Relaxed point defects in K2Pb2O3 (I213)

Each is one defect in a periodic cell, named by the atoms that it adds and removes. Nearby atoms may have rearranged, and its site needn't be the most stable one. Unless it was free, the lattice is the bulk crystal's, which may come from another functional.

One Pb vacancy (K20O30Pb19, net moment 0.4 μB), relaxed in r2SCAN:
69
Lattice="-8.4479 0 8.4479 8.4479 8.4479 0 -29.5677 -4.224 4.224" pbc="T T T"
O 0.02 6.317 1.852
O -6.027 0.001 2.117
O -2.553 4.334 2.096
Pb 2.182 6.279 2.094
Pb -2.151 6.457 2.082
Pb -10.59 2.08 2.221
Pb -2.38 2.135 2.179
Pb -6.263 2.163 2.187
O -8.426 2.115 2.468
K -16.671 -0.176 4.04
K -8.63 4.449 4.034
K -0.179 4.369 4.003
K -8.235 -0.203 4.059
K -17.184 4.596 4.121
O -18.983 -1.796 4.24
O -6.333 6.05 4.247
O -23.242 -2.375 4.251
O -2.104 6.687 4.252
K -21.308 -0.174 4.437
K -12.455 4.453 4.436
K -3.993 4.485 4.448
K -12.859 -0.176 4.459
K -29.003 -3.634 4.801
O -4.126 2.102 5.893
O -21.089 2.089 6.048
O -12.652 2.139 6.024
Pb -6.311 2.185 6.082
O -6.616 0.031 6.306
Pb -10.484 2.085 6.324
Pb -23.23 2.202 6.304
Pb -14.821 2.192 6.301
O -18.474 3.9 6.315
O -10.222 4.249 6.342
Pb -23.277 -2.126 6.409
Pb -18.936 -2.035 6.41
O -23.552 0.038 6.36
O -15.078 0.031 6.358
Pb -18.929 1.888 6.354
Pb -6.383 6.3 6.42
Pb -2.035 6.414 6.421
O -21.105 -2.088 6.643
O -4.214 6.356 6.665
O -29.942 -2.137 6.878
O -6.364 2.665 8.089
K -20.761 4.135 8.158
K -12.478 4.072 8.24
K -21.323 0.209 8.29
K -12.85 0.212 8.262
O -19.015 1.681 8.546
O -27.424 1.79 8.483
O -10.581 1.835 8.461
O -23.204 2.441 8.474
O -14.784 2.453 8.472
K -25.496 4.017 8.644
K -17.109 4.064 8.597
K -25.119 0.23 8.673
K -16.672 0.19 8.688
K -8.569 3.935 8.81
O -25.319 -2.071 10.264
Pb -31.562 -2.146 10.517
Pb -27.484 -2.031 10.521
Pb -14.707 6.309 10.53
O -31.336 0.024 10.569
O -22.909 0.031 10.6
Pb -27.476 2.112 10.648
Pb -23.146 2.208 10.639
O -19.271 4.247 10.553
O -25.309 2.148 10.898
K -33.638 -0.209 12.492
